Relaxed surfaces of Zr2SnC (P63/mmc)

Miller indices refer to the conventional cell with roughly a = 3.4 Å, c = 14.7 Å. A slab's termination, or an adsorbate's site, needn't be the most stable one. Unless it was free, the lattice is the bulk crystal's, which may come from another functional.

A (10-10) slab (8 C, 8 Sn and 16 Zr atoms), relaxed in r2SCAN:
32
Lattice="3.3751 0 0 0 14.6593 0 0 0 27.6658" pbc="T T F"
Sn 1.688 3.665 7.492
Zr 0 1.339 8.638
Zr 0 5.991 8.638
C 1.688 0.076 9.438
C 1.688 7.254 9.438
Zr 0 8.497 10.424
Zr 0 13.492 10.424
Sn 0 3.665 10.485
Sn 1.688 10.995 11.149
Zr 1.688 1.277 11.474
Zr 1.688 6.052 11.474
C 0 0.004 12.376
C 0 7.325 12.376
Zr 1.688 8.571 13.322
Zr 1.688 13.418 13.322
Sn 1.688 3.665 13.425
Sn 0 10.995 14.241
Zr 0 1.241 14.344
Zr 0 6.089 14.344
C 1.688 7.334 15.29
C 1.688 14.655 15.29
Zr 0 8.607 16.192
Zr 0 13.382 16.192
Sn 0 3.665 16.517
Zr 1.688 1.167 17.242
Zr 1.688 6.163 17.242
Sn 1.688 10.995 17.181
C 0 7.406 18.227
C 0 14.583 18.227
Zr 1.688 8.669 19.028
Zr 1.688 13.32 19.028
Sn 0 10.995 20.174

A (10-12) slab (8 C, 8 Sn and 16 Zr atoms), relaxed in r2SCAN:
32
Lattice="3.3751 0 0 0 15.7819 0 0 0 25.8792" pbc="T T F"
Zr 0 4.77 7.61
Sn 0 1.917 8.066
Zr 1.688 15.167 8.628
C 1.688 5.569 8.753
C 0 13.707 8.913
Sn 0 9.485 9.207
Zr 1.688 12.179 9.379
Zr 0 6.446 10.094
Zr 1.688 3.726 10.224
Sn 1.688 0.889 11.225
Zr 0 14.092 11.256
C 0 4.588 11.54
C 1.688 12.57 11.606
Sn 1.688 8.434 11.839
Zr 0 11.055 12.006
Zr 1.688 5.44 12.868
Zr 0 2.763 13.011
Zr 1.688 12.93 13.873
Sn 0 15.551 14.04
C 1.688 3.615 14.339
C 0 11.415 14.273
Zr 1.688 9.893 14.623
Sn 0 7.314 14.654
Zr 0 4.477 15.655
Zr 1.688 1.758 15.785
Zr 0 11.806 16.501
Sn 1.688 14.5 16.672
C 1.688 10.278 16.967
C 0 2.634 17.126
Zr 0 8.818 17.251
Sn 1.688 6.286 17.813
Zr 1.688 3.434 18.269

A (0001) slab (2 C, 2 Sn and 4 Zr atoms), relaxed in r2SCAN with the first 3 atoms held:
8
Lattice="3.3751 0 0 -1.6875 2.9229 0 0 0 27.2421" pbc="T T F"
Sn 1.688 0.974 12.412
Zr 0 1.949 14.83
C 0 0 16.077
Zr 1.688 0.974 7.51
C 0 0 8.728
Zr 0 1.949 9.981
Zr 1.688 0.974 17.319
Sn 0 1.949 19.907

A (10-15) slab (20 C, 20 Sn and 40 Zr atoms), relaxed in r2SCAN:
80
Lattice="6.7501 0 0 1.6875 20.6997 0 0 0 25.3498" pbc="T T F"
Sn 1.704 20.489 7.551
Sn 5.055 20.664 7.577
C 6.75 4.912 7.666
Zr 6.749 2.848 8.076
Zr 3.37 2.901 8.076
Zr 1.69 13.004 8.507
Zr 5.062 13.006 8.51
C 3.373 14.544 8.64
C 6.754 14.542 8.629
Zr 1.622 5.434 8.889
Zr 5.127 5.435 8.888
Zr 1.688 16.033 8.925
Zr 5.063 16.026 8.945
Sn 1.711 8.546 9.216
Sn 5.043 8.549 9.213
Sn 3.4 18.609 9.439
C 1.692 3.185 9.543
C 5.055 3.186 9.539
Sn 6.729 18.602 9.458
Zr 1.692 0.908 10.115
Zr 5.056 0.906 10.111
Zr 3.376 10.898 10.439
Zr 6.751 10.891 10.426
C 1.688 12.467 10.672
C 5.063 12.467 10.674
Zr 3.375 14.028 10.943
Zr 6.752 14.023 10.935
Zr 6.749 3.346 11.144
Zr 3.375 3.387 11.113
Sn 3.373 6.502 11.308
Sn 6.749 6.504 11.294
C 3.374 1.101 11.675
C 6.75 1.086 11.673
Sn 1.685 16.45 11.847
Sn 5.067 16.44 11.864
Zr 1.686 19.515 12.094
Zr 5.064 19.509 12.103
Zr 1.691 8.827 12.461
Zr 5.059 8.827 12.46
C 3.375 10.386 12.681
C 6.75 10.377 12.668
Zr 1.684 11.936 12.889
Zr 5.067 11.936 12.89
Zr 5.061 1.254 13.247
Zr 1.689 1.249 13.255
Sn 1.69 4.313 13.503
Sn 5.058 4.324 13.485
C 3.375 19.677 13.676
C 6.751 19.663 13.675
Sn 6.752 14.261 14.042
Sn 3.376 14.259 14.056
Zr 3.376 17.417 14.206
Zr 6.75 17.376 14.237
Zr 3.373 6.74 14.415
Zr 6.75 6.735 14.407
C 1.687 8.296 14.678
C 5.062 8.297 14.676
Zr 3.374 9.873 14.924
Zr 6.749 9.866 14.911
Zr 1.683 19.855 15.235
Zr 5.069 19.858 15.239
C 1.683 17.578 15.807
C 5.07 17.577 15.811
Sn 3.396 2.161 15.892
Sn 6.725 2.154 15.911
Sn 1.664 12.217 16.134
Sn 5.082 12.214 16.137
Zr 1.687 4.73 16.425
Zr 5.062 4.737 16.405
Zr 1.753 15.33 16.461
Zr 4.998 15.329 16.462
C 3.371 6.221 16.721
C 6.753 6.22 16.709
Zr 1.686 7.759 16.842
Zr 5.063 7.757 16.84
Zr 3.376 17.915 17.274
Zr 6.755 17.862 17.273
C 3.375 15.851 17.683
Sn 5.07 0.099 17.773
Sn 1.671 0.275 17.799

A (10-19) slab (16 C, 16 Sn and 32 Zr atoms), relaxed in r2SCAN with the first 39 atoms held:
64
Lattice="3.3751 0 0 1.6875 30.1148 0 0 0 29.4879" pbc="T T F"
Zr 1.688 16.054 11.746
Zr 3.375 6.041 11.791
Sn 3.375 26.105 11.768
C 1.688 18.363 11.887
Zr 1.688 0.571 11.983
Sn 3.375 10.622 12.006
Zr 1.688 20.673 12.028
C 3.375 2.03 12.598
Zr 1.688 3.488 13.214
Zr 3.375 13.501 13.169
Sn 1.688 23.552 13.191
C 3.375 15.81 13.31
Sn 1.688 8.069 13.428
Zr 1.688 28.133 13.406
Zr 3.375 18.12 13.451
C 3.375 29.591 14.021
Zr 3.375 0.935 14.637
Zr 1.688 10.948 14.591
Sn 3.375 20.999 14.614
C 1.688 13.257 14.733
Zr 3.375 25.579 14.828
Sn 3.375 5.516 14.851
Zr 1.688 15.567 14.874
C 1.688 27.038 15.444
Zr 3.375 8.394 16.014
Sn 1.688 18.445 16.037
Zr 3.375 28.496 16.06
C 3.375 10.704 16.155
Sn 1.688 2.962 16.274
Zr 3.375 13.013 16.297
Zr 1.688 23.026 16.251
C 3.375 24.485 16.867
Zr 1.688 5.841 17.437
Sn 3.375 15.892 17.46
Zr 1.688 25.943 17.482
C 1.688 8.151 17.578
Sn 3.375 0.409 17.697
Zr 1.688 10.46 17.72
Zr 3.375 20.473 17.674
Sn 3.375 3.629 7.41
Zr 3.375 8.211 7.829
C 1.688 9.655 8.356
Sn 1.688 1.173 8.71
Sn 3.375 15.718 9.034
Zr 3.375 11.006 9.074
Zr 1.688 5.632 9.157
C 3.375 7.109 9.767
Sn 1.688 28.56 10.201
Sn 1.688 13.322 10.339
Zr 1.688 8.545 10.434
Zr 3.375 18.563 10.368
Zr 3.375 3.124 10.589
C 3.375 20.57 10.76
C 1.688 4.587 11.182
C 1.688 21.873 18.319
Zr 3.375 3.305 18.799
Zr 3.375 23.351 18.827
C 3.375 5.617 18.995
Zr 3.375 7.904 19.122
Sn 3.375 27.921 19.252
Zr 1.688 0.794 20.257
C 1.688 3.047 20.322
Zr 1.688 5.308 20.536
Zr 3.375 2.848 21.814

A (10-13) slab (20 C, 20 Sn and 40 Zr atoms), relaxed in r2SCAN:
80
Lattice="6.7501 0 0 1.6875 17.0817 0 0 0 27.5419" pbc="T T F"
C 6.748 6.095 7.733
Sn 1.71 9.934 8.463
Sn 5.04 9.938 8.457
Zr 3.372 4.226 8.609
Zr 6.751 4.189 8.597
Sn 3.37 1.191 8.715
Zr 3.38 15.61 8.706
Zr 6.743 15.609 8.709
Sn 6.749 1.103 8.829
Zr 1.623 6.872 8.802
Zr 5.124 6.874 8.803
C 1.686 14.128 8.783
C 5.063 14.125 8.787
Zr 6.751 12.549 9.036
Zr 3.373 12.557 9.04
C 1.692 4.81 9.955
C 5.056 4.81 9.954
Sn 3.375 8.492 10.925
Sn 6.749 8.491 10.917
Zr 1.696 2.711 11.028
Zr 5.053 2.71 11.027
Zr 1.685 14.172 11.156
Zr 5.065 14.173 11.154
C 3.374 12.61 11.307
C 6.751 12.602 11.301
Zr 3.374 5.388 11.438
Zr 6.749 5.351 11.471
Zr 1.69 11.053 11.485
Zr 5.06 11.054 11.484
Sn 3.383 16.778 11.453
Sn 6.743 16.777 11.459
C 3.374 3.288 12.5
C 6.75 3.272 12.498
Sn 1.688 6.937 13.503
Sn 5.061 6.935 13.505
Zr 3.377 1.221 13.566
Zr 6.748 1.222 13.562
Zr 3.375 12.658 13.618
Zr 6.75 12.659 13.613
C 1.688 11.08 13.771
C 5.063 11.08 13.771
Zr 3.375 9.501 13.929
Zr 6.75 9.502 13.924
Zr 1.69 3.856 13.98
Zr 5.06 3.857 13.976
Sn 1.687 15.223 14.039
Sn 5.064 15.225 14.037
C 1.687 1.806 15.044
C 5.064 1.791 15.042
Sn 3.382 5.384 16.083
Sn 6.742 5.383 16.089
Zr 1.685 11.107 16.057
Zr 5.065 11.106 16.058
Zr 3.376 16.809 16.071
Zr 6.751 16.773 16.104
C 6.751 9.55 16.235
C 3.374 9.559 16.241
Zr 1.69 7.988 16.386
Zr 5.06 7.988 16.388
Zr 3.385 2.368 16.515
Zr 6.742 2.367 16.514
Sn 3.376 13.669 16.625
Sn 6.751 13.668 16.617
C 3.381 0.269 17.588
C 6.746 0.269 17.587
Zr 3.374 9.611 18.506
Zr 6.752 9.603 18.502
Sn 1.688 3.975 18.713
Zr 1.752 15.288 18.74
Zr 5.001 15.286 18.739
Sn 5.068 3.888 18.827
Zr 6.745 6.55 18.835
Zr 3.382 6.551 18.833
C 1.689 8.032 18.759
C 5.062 8.035 18.755
Zr 1.687 0.889 18.945
Zr 5.065 0.853 18.933
Sn 1.665 12.226 19.079
Sn 5.085 12.222 19.085
C 3.377 16.065 19.809

A (0001) slab (4 C, 4 Sn and 8 Zr atoms), relaxed in r2SCAN:
16
Lattice="3.3751 0 0 0 5.8458 0 0 0 29.6593" pbc="T T F"
Sn 1.688 1.813 7.439
Zr 1.688 4.734 9.879
Zr 0 1.839 9.959
C 0 5.708 11.121
C 1.688 2.823 11.208
Zr 1.688 0.849 12.402
Zr 0 3.788 12.403
Sn 0 1.831 14.822
Sn 1.688 4.754 14.838
Zr 1.688 0.865 17.256
Zr 0 3.771 17.257
C 1.688 2.786 18.538
C 0 5.746 18.451
Zr 1.688 4.762 19.701
Zr 0 1.811 19.78
Sn 0 4.736 22.22

A (10-14) slab (10 C, 10 Sn and 20 Zr atoms), relaxed in r2SCAN with the first 14 atoms held:
40
Lattice="3.3751 0 0 0 18.7507 0 0 0 25.6963" pbc="T T F"
Zr 0 0.631 11.341
Sn 0 3.736 11.325
Zr 1.688 6.233 12.07
C 0 7.816 12.086
Zr 1.688 9.399 12.103
C 0 17.191 12.086
Sn 0 11.896 12.848
Zr 0 15.001 12.832
Sn 1.688 1.913 13.61
Zr 1.688 17.559 13.626
Zr 0 4.41 14.355
C 1.688 5.993 14.372
Zr 0 7.576 14.388
C 1.688 15.369 14.372
C 0 11.411 7.54
Zr 1.688 9.866 7.618
C 0 1.846 7.738
Zr 1.688 12.934 7.675
Sn 0 15.491 8.159
Zr 0 18.64 8.322
Zr 1.688 2.527 8.79
Sn 1.688 5.627 8.918
C 1.688 0.28 9.783
Zr 0 8.06 9.808
C 1.688 9.64 9.83
Zr 0 11.219 9.888
Sn 1.688 13.753 10.559
Zr 1.688 16.804 10.551
Zr 1.688 13.149 15.112
Sn 1.688 10.036 15.208
Zr 0 15.695 15.897
Sn 0 0.012 16.178
Zr 1.688 2.657 16.514
Zr 1.688 5.732 16.638
C 0 13.511 16.64
C 0 4.135 16.692
Zr 0 11.384 17.41
Sn 0 8.29 17.52
Zr 1.688 13.92 18.103
Sn 1.688 16.941 18.328

A (10-17) slab (24 C, 24 Sn and 48 Zr atoms), relaxed in r2SCAN:
96
Lattice="6.7501 0 0 1.6875 25.1697 0 0 0 25.2141" pbc="T T F"
C 6.75 3.883 7.593
Zr 6.75 1.825 7.711
Zr 3.374 1.915 7.737
Sn 3.369 9.747 8.086
Sn 6.757 9.71 8.106
Zr 3.372 14.157 8.138
Zr 6.754 14.159 8.137
Sn 3.372 21.883 8.327
Sn 6.761 21.884 8.327
C 1.688 15.67 8.511
C 5.063 15.669 8.499
Zr 1.626 4.228 8.905
Zr 5.123 4.229 8.905
Zr 3.376 17.095 9.01
Zr 6.75 17.095 9.01
C 1.686 1.93 9.199
C 5.063 1.931 9.198
Zr 3.386 24.758 9.406
Zr 6.738 24.758 9.406
Sn 1.716 7.296 9.62
Sn 5.036 7.302 9.614
Zr 1.687 11.814 9.705
Zr 5.064 11.811 9.701
Sn 1.688 19.598 9.849
Sn 5.062 19.595 9.856
C 3.376 13.317 10.21
C 6.75 13.318 10.208
Zr 1.688 14.795 10.706
Zr 5.063 14.797 10.694
Zr 6.75 1.843 10.795
Zr 3.375 1.886 10.775
Zr 1.688 22.424 11.048
Zr 5.063 22.421 11.046
C 1.687 24.73 10.97
C 5.062 24.741 10.974
Zr 3.375 9.423 11.293
Zr 6.751 9.417 11.291
Sn 3.375 4.911 11.439
Sn 6.75 4.945 11.403
C 1.686 10.92 11.798
C 5.064 10.914 11.792
Sn 3.374 17.04 11.942
Sn 6.752 17.04 11.943
Zr 3.38 12.409 12.31
Zr 6.746 12.408 12.31
C 3.375 22.311 12.607
C 6.751 22.311 12.607
Zr 3.379 24.624 12.564
Zr 6.746 24.624 12.564
Zr 3.379 19.998 12.65
Zr 6.747 19.997 12.65
Zr 1.692 7.044 12.904
Zr 5.058 7.042 12.904
Sn 1.686 2.412 13.271
Sn 5.063 2.412 13.272
C 3.374 8.538 13.422
C 6.751 8.532 13.416
Sn 1.688 14.507 13.811
Sn 5.063 14.541 13.775
Zr 1.687 10.035 13.923
Zr 5.063 10.029 13.921
C 1.688 19.892 14.244
C 5.063 19.881 14.241
Zr 1.687 22.198 14.166
Zr 5.063 22.201 14.168
Zr 1.688 17.609 14.419
Zr 5.063 17.565 14.439
Zr 3.374 4.655 14.521
Zr 6.75 4.657 14.509
C 1.688 6.134 15.006
C 5.062 6.135 15.004
Sn 1.687 25.024 15.365
Sn 5.063 25.026 15.358
Zr 3.374 7.641 15.513
Zr 6.751 7.638 15.509
Sn 3.401 12.15 15.6
Sn 6.722 12.156 15.594
Zr 3.387 19.863 15.808
Zr 6.739 19.863 15.808
C 3.375 17.521 16.016
C 6.752 17.521 16.015
Zr 1.688 2.356 16.204
Zr 5.062 2.357 16.204
Zr 3.314 15.223 16.309
Zr 6.811 15.224 16.309
C 3.375 3.783 16.715
C 6.75 3.782 16.703
Sn 3.364 22.738 16.887
Sn 6.753 22.738 16.887
Zr 1.684 5.293 17.077
Zr 5.065 5.295 17.076
Sn 1.68 9.741 17.108
Sn 5.069 9.705 17.128
Zr 5.063 17.536 17.477
Zr 1.688 17.627 17.503
C 1.688 15.569 17.621

A (10-13) slab (10 C, 10 Sn and 20 Zr atoms), relaxed in r2SCAN with the first 16 atoms held:
40
Lattice="3.3751 0 0 1.6875 17.0817 0 0 0 26.5101" pbc="T T F"
Zr 1.688 2.719 11.04
Sn 3.375 8.435 11.054
Zr 1.688 14.151 11.067
C 3.375 12.58 11.263
Zr 3.375 5.36 11.485
Zr 1.688 11.01 11.458
Sn 3.375 16.726 11.472
C 3.375 3.289 12.517
Zr 3.375 1.218 13.549
Sn 1.688 6.935 13.562
Zr 3.375 12.651 13.575
C 1.688 11.08 13.771
Zr 1.688 3.86 13.993
Zr 3.375 9.509 13.967
Sn 1.688 15.225 13.98
C 1.688 1.789 15.025
C 3.375 6.08 7.748
Sn 1.688 9.946 8.48
Zr 3.375 4.22 8.587
Zr 1.688 6.887 8.707
C 1.688 14.102 8.72
Zr 3.375 15.591 8.67
Sn 3.375 1.097 8.863
Zr 3.375 12.526 8.987
C 1.688 4.807 9.986
Sn 3.375 5.372 16.116
Zr 1.688 11.124 16.073
Zr 3.375 16.786 16.066
C 3.375 9.565 16.274
Zr 1.688 7.996 16.421
Zr 3.375 2.345 16.51
Sn 3.375 13.691 16.562
C 3.375 0.277 17.536
Zr 3.375 9.609 18.54
Zr 1.688 15.331 18.567
Sn 1.688 3.889 18.755
Zr 3.375 6.54 18.848
C 1.688 8.03 18.793
Zr 1.688 0.82 18.954
Sn 1.688 12.266 19.071

A (10-18) slab (14 C, 14 Sn and 28 Zr atoms), relaxed in r2SCAN:
56
Lattice="3.3751 0 0 0 27.5983 0 0 0 25.3944" pbc="T T F"
Sn 1.688 1.706 7.426
Zr 1.688 6.281 7.586
C 0 7.76 8.023
Zr 0 23.679 8.146
Zr 0 19.403 8.171
C 0 21.584 8.328
Sn 1.688 13.982 8.397
Zr 1.688 9.137 8.689
Sn 0 26.808 8.806
Zr 0 3.783 9.051
C 1.688 5.273 9.589
Zr 1.688 16.822 9.638
C 1.688 19.156 9.622
Zr 1.688 21.473 9.75
Sn 0 11.575 9.779
Zr 0 6.749 10.155
Zr 1.688 1.311 10.59
Sn 1.688 24.447 10.59
C 0 2.8 11.122
Zr 0 14.365 11.141
C 0 16.668 11.201
Zr 0 18.957 11.222
Sn 1.688 8.917 11.631
Zr 1.688 4.282 11.66
Zr 0 26.48 12.162
Sn 0 21.898 12.264
Zr 1.688 11.848 12.596
C 1.688 0.357 12.697
C 1.688 14.156 12.697
Zr 1.688 16.465 12.798
Sn 0 6.414 13.13
Zr 0 1.833 13.233
Zr 1.688 24.031 13.734
Sn 1.688 19.396 13.764
Zr 0 9.355 14.172
C 0 11.645 14.193
Zr 0 13.948 14.254
C 0 25.512 14.272
Sn 1.688 3.866 14.804
Zr 1.688 27.002 14.805
Zr 0 21.564 15.239
Zr 1.688 6.84 15.645
Sn 0 16.738 15.616
C 1.688 9.156 15.772
Zr 1.688 11.49 15.756
C 1.688 23.04 15.806
Zr 0 24.529 16.344
Sn 0 1.504 16.588
Zr 1.688 19.175 16.705
Sn 1.688 14.331 16.998
C 0 6.729 17.067
Zr 0 4.634 17.248
Zr 0 8.91 17.223
C 0 20.552 17.371
Zr 1.688 22.032 17.808
Sn 1.688 26.606 17.969

A (10-15) slab (10 C, 10 Sn and 20 Zr atoms), relaxed in r2SCAN with the first 16 atoms held:
40
Lattice="3.3751 0 0 1.6875 20.6997 0 0 0 25.1773" pbc="T T F"
C 1.688 12.445 10.605
Zr 3.375 14.017 10.796
Zr 3.375 3.323 11.141
Sn 3.375 6.41 11.467
C 3.375 1.064 11.64
Sn 1.688 16.416 11.812
Zr 1.688 19.504 12.139
Zr 1.688 8.81 12.484
C 3.375 10.382 12.675
Zr 1.688 11.953 12.866
Zr 1.688 1.259 13.211
Sn 1.688 4.347 13.537
C 3.375 19.7 13.71
Sn 3.375 14.353 13.882
Zr 3.375 17.44 14.209
Zr 3.375 6.747 14.554
Sn 1.688 20.466 7.567
C 3.375 4.894 7.698
Zr 3.375 2.872 8.057
Zr 1.687 12.96 8.419
C 3.375 14.486 8.494
Zr 1.687 5.458 8.813
Zr 1.687 15.984 8.85
Sn 1.688 8.549 9.267
Sn 3.375 18.538 9.491
C 1.687 3.138 9.557
Zr 1.688 0.857 10.086
Zr 3.375 10.867 10.432
C 1.687 8.329 14.738
Zr 3.375 9.902 14.925
Zr 1.688 19.868 15.272
C 1.688 17.607 15.767
Sn 3.375 2.191 15.875
Sn 1.687 12.27 16.095
Zr 1.688 15.386 16.264
Zr 1.688 4.777 16.494
C 3.375 6.267 16.851
Zr 1.688 7.8 16.926
Zr 3.375 17.838 17.262
Sn 1.688 0.115 17.829
